Relaxed surfaces of YCa3Pd4 (Im-3m)

Miller indices refer to the conventional cell with roughly a = 7.0 Å. A slab's termination, or an adsorbate's site, needn't be the most stable one. Unless it was free, the lattice is the bulk crystal's, which may come from another functional.

A (110) slab (9 Ca, 12 Pd and 3 Y atoms), relaxed in r2SCAN with the first 8 atoms held:
24
Lattice="6.0541 0 0 -2.018 5.7078 0 0 0 27.6578" pbc="T T F"
Ca 0 0 12.593
Pd 3.027 0 12.593
Pd -1.009 2.854 12.593
Y 2.018 2.854 12.593
Pd 1.009 1.427 15.065
Ca 4.036 1.427 15.065
Ca 0 4.281 15.065
Pd 3.027 4.281 15.065
Ca 2.018 2.854 7.449
Y 0 0 7.74
Pd 3.027 0 7.857
Pd -1.009 2.854 7.857
Pd 1.03 1.456 9.998
Pd 3.006 4.252 9.998
Ca 4.028 1.433 10.149
Ca 0.008 4.275 10.149
Y 0 0 17.473
Ca 2.018 2.854 17.533
Pd 3.027 0 17.683
Pd -1.009 2.854 17.683
Pd 0.863 1.221 19.763
Pd 3.173 4.487 19.763
Ca 3.882 1.536 20.123
Ca 0.154 4.172 20.123

A (211) slab (12 Ca, 16 Pd and 4 Y atoms), relaxed in r2SCAN with the first 12 atoms held:
32
Lattice="6.0541 0 0 0 9.8862 0 0 0 26.7156" pbc="T T F"
Ca 0 2.472 11.931
Pd 3.027 2.472 11.931
Ca 0 7.415 11.931
Pd 3.027 7.415 11.931
Pd 1.009 0 13.358
Y 4.036 0 13.358
Pd 1.009 4.943 13.358
Ca 4.036 4.943 13.358
Ca 2.018 2.472 14.785
Pd 5.045 2.472 14.785
Ca 2.018 7.415 14.785
Pd 5.045 7.415 14.785
Y 0.516 0 7.767
Pd 3.542 0 8.006
Ca 4.224 2.625 8.905
Ca 4.224 7.262 8.905
Pd 1.199 2.282 9.268
Pd 1.199 7.604 9.268
Pd 5.308 0 10.31
Y 1.812 4.943 10.423
Ca 2.275 0 10.611
Pd 4.814 4.943 10.62
Pd 3.289 0 15.995
Y 5.818 4.943 16.101
Ca 0.262 0 16.394
Pd 2.751 4.943 16.451
Pd 0.762 2.761 17.454
Pd 0.762 7.125 17.454
Ca 3.813 2.346 17.751
Ca 3.813 7.54 17.751
Pd 4.652 4.943 18.62
Ca 1.52 4.943 19.202

A (321) slab (18 Ca, 24 Pd and 6 Y atoms), relaxed in r2SCAN with the first 16 atoms held:
48
Lattice="6.0541 0 0 -2.018 15.1015 0 0 0 25.5758" pbc="T T F"
Pd 1.009 3.775 11.387
Ca 4.036 3.775 11.387
Ca 0 11.326 11.387
Pd 3.027 11.326 11.387
Ca 2.018 1.079 12.321
Pd 5.045 1.079 12.321
Pd 1.009 8.629 12.321
Y 4.036 8.629 12.321
Ca 2.018 5.933 13.255
Pd 5.045 5.933 13.255
Pd 1.009 13.483 13.255
Ca 4.036 13.483 13.255
Y 0 3.236 14.189
Pd 3.027 3.236 14.189
Pd -1.009 10.787 14.189
Ca 2.018 10.787 14.189
Ca 4.403 7.094 7.549
Ca 0.324 14.723 7.549
Pd 1.346 6.661 7.926
Pd 3.257 14.266 8.026
Ca 4.315 11.712 8.49
Y 2.241 4.24 8.641
Pd 5.223 4.575 8.716
Pd 1.26 12.178 8.741
Ca 5.795 1.719 9.282
Ca 1.799 9.24 9.325
Pd 2.792 1.583 9.641
Pd 4.834 9.066 9.715
Pd 3.171 6.565 10.245
Pd -0.865 14.111 10.225
Ca 0.122 6.472 10.546
Y 2.123 14.026 10.54
Ca 3.896 0.556 15.024
Ca -0.131 8.105 15.007
Pd 0.849 0.534 15.328
Pd 2.899 8.061 15.284
Pd 1.21 5.438 15.942
Pd 3.154 13.047 15.922
Y 0.127 12.886 16.103
Ca 4.265 5.381 16.277
Pd 4.994 2.519 16.697
Pd 0.722 10.03 16.844
Ca 1.912 2.789 17.143
Ca 3.715 10.474 17.178
Pd 2.63 0.035 17.571
Pd 4.694 7.884 17.622
Y 1.667 7.508 17.772
Ca 3.61 14.99 17.991

A (111) slab (18 Ca, 24 Pd and 6 Y atoms), relaxed in r2SCAN with the first 20 atoms held:
48
Lattice="9.8862 0 0 4.9431 8.5617 0 0 0 27.4081" pbc="T T F"
Pd 0 0 11.686
Pd 4.943 0 11.686
Pd 2.472 4.281 11.686
Pd 7.415 4.281 11.686
Ca 2.472 1.427 12.695
Ca 7.415 1.427 12.695
Ca 4.943 5.708 12.695
Y 9.886 5.708 12.695
Pd 4.943 2.854 13.704
Pd 9.886 2.854 13.704
Pd 7.415 7.135 13.704
Pd 12.358 7.135 13.704
Y 0 0 14.713
Ca 4.943 0 14.713
Ca 2.472 4.281 14.713
Ca 7.415 4.281 14.713
Pd 2.472 1.427 15.722
Pd 7.415 1.427 15.722
Pd 4.943 5.708 15.722
Pd 9.886 5.708 15.722
Pd 9.897 2.607 8.049
Pd 12.577 7.249 8.049
Ca 12.275 4.329 8.477
Ca 7.499 4.253 8.576
Ca 9.952 8.503 8.576
Y 9.866 0.012 8.717
Pd 7.379 1.448 9.628
Pd 2.494 1.491 9.688
Pd 4.899 5.656 9.688
Pd 9.9 5.7 9.824
Y 4.951 2.85 10.718
Ca 7.425 7.129 10.718
Ca 9.88 2.859 10.766
Ca 12.35 7.137 10.766
Y 4.953 2.848 16.648
Ca 7.421 7.131 16.649
Ca 9.876 2.855 16.695
Ca 12.352 7.143 16.695
Pd 4.949 8.558 17.553
Pd 2.501 4.264 17.78
Pd 7.405 4.315 17.844
Pd 9.852 8.553 17.844
Y 9.877 5.713 18.615
Ca 7.37 1.453 18.836
Ca 2.434 1.345 18.916
Ca 4.996 5.781 18.916
Pd 4.854 2.906 19.247
Pd 7.67 6.987 19.382
